Relaxed structures: Pa-3 CuS2(100) on Fm-3m Cu(100)

1 cell of CuS2(100) on 5 of Cu(100), with [001] along [01-3]; the film is strained by −2.0% and −2.0% in the plane and +3.1% along its normal. The learned potential PET-MAD placed the film on the substrate, for up to three pairs of terminations. DFT then relaxed up to 6 Å on each side of the interface, with the rest of the substrate held and the rest of the film rigid, and the same atoms of each slab alone.

The interface (43 Cu and 16 S atoms), relaxed in r2SCAN+rVV10:
59
Lattice="2.5239 5.0479 0 -5.0479 2.5239 0 0 0 35.84" pbc="T T F"
Cu -2.524 2.523 6.571
Cu 0 2.523 6.571
Cu -2.524 5.047 6.571
Cu 0 5.047 6.571
Cu -2.524 7.57 6.571
Cu -1.263 1.261 8.289
Cu -3.787 3.784 8.289
Cu -1.263 3.784 8.289
Cu 1.261 3.784 8.289
Cu -1.263 6.308 8.289
Cu 0.001 0.001 10.066
Cu -2.523 2.525 10.066
Cu 0.001 2.525 10.066
Cu -2.523 5.049 10.066
Cu 0.001 5.049 10.066
Cu -1.262 1.262 11.82
Cu -3.786 3.786 11.82
Cu -1.262 3.786 11.82
Cu 1.262 3.786 11.82
Cu -1.262 6.31 11.82
Cu 0.001 0.005 13.595
Cu -2.521 2.529 13.586
Cu 0.005 2.529 13.602
Cu -2.524 5.052 13.596
Cu -0.008 5.05 13.595
Cu -1.267 1.27 15.352
Cu -3.764 3.795 15.376
Cu -1.268 3.791 15.4
Cu 1.26 3.802 15.389
Cu -1.267 6.317 15.372
Cu -5.006 2.542 17.116
Cu -0.014 2.566 17.128
Cu -0.016 5.032 17.14
Cu -2.525 2.511 17.159
Cu -2.53 5.047 17.159
S -0.178 1.341 19.022
S 0.326 5.825 19.223
S -2.693 5.648 19.307
Cu -3.695 2.363 20.008
Cu 0.121 3.582 19.951
S -2.11 4.014 20.45
S 0.43 2.803 22.173
S -1.879 7.123 22.209
Cu -2.319 4.847 22.778
Cu -1 1.078 22.961
S -0.04 4.406 23.335
S -2.79 2.583 23.364
S -0.237 1.343 25.169
S -2.544 5.649 25.164
Cu -3.573 2.341 25.789
Cu 0.256 3.584 25.791
S -2.023 4.056 26.303
S 0.698 5.851 26.307
S 0.527 2.851 28.239
S -1.799 7.168 28.241
Cu -1.091 1.153 28.538
Cu -2.187 4.855 28.534
S -2.707 2.69 29.338
S 0.014 4.485 29.337

The strained slab of Pa-3 CuS2(100) alone (8 Cu and 16 S atoms), relaxed in r2SCAN+rVV10:
24
Lattice="2.5239 5.0479 0 -5.0479 2.5239 0 0 0 24" pbc="T T F"
S -0.152 1.467 6.972
S -2.515 5.803 6.973
Cu -3.595 2.457 7.74
Cu 0.343 3.642 7.741
S -1.784 0.907 8.068
S -1.983 4.162 8.07
S 0.514 2.846 9.988
S -1.811 7.163 9.987
Cu -1.026 1.121 10.532
Cu -2.266 4.896 10.53
S -2.755 2.642 11.137
S -0.012 4.426 11.137
S -0.228 1.385 12.885
S -2.535 5.691 12.88
Cu -3.564 2.383 13.505
Cu 0.265 3.626 13.506
S -2.013 4.099 14.019
S 0.708 5.893 14.023
S -4.313 2.162 15.957
S 0.536 2.893 15.955
Cu -2.177 4.897 16.25
Cu -1.082 1.195 16.253
S -2.697 2.732 17.054
S 0.023 4.527 17.052
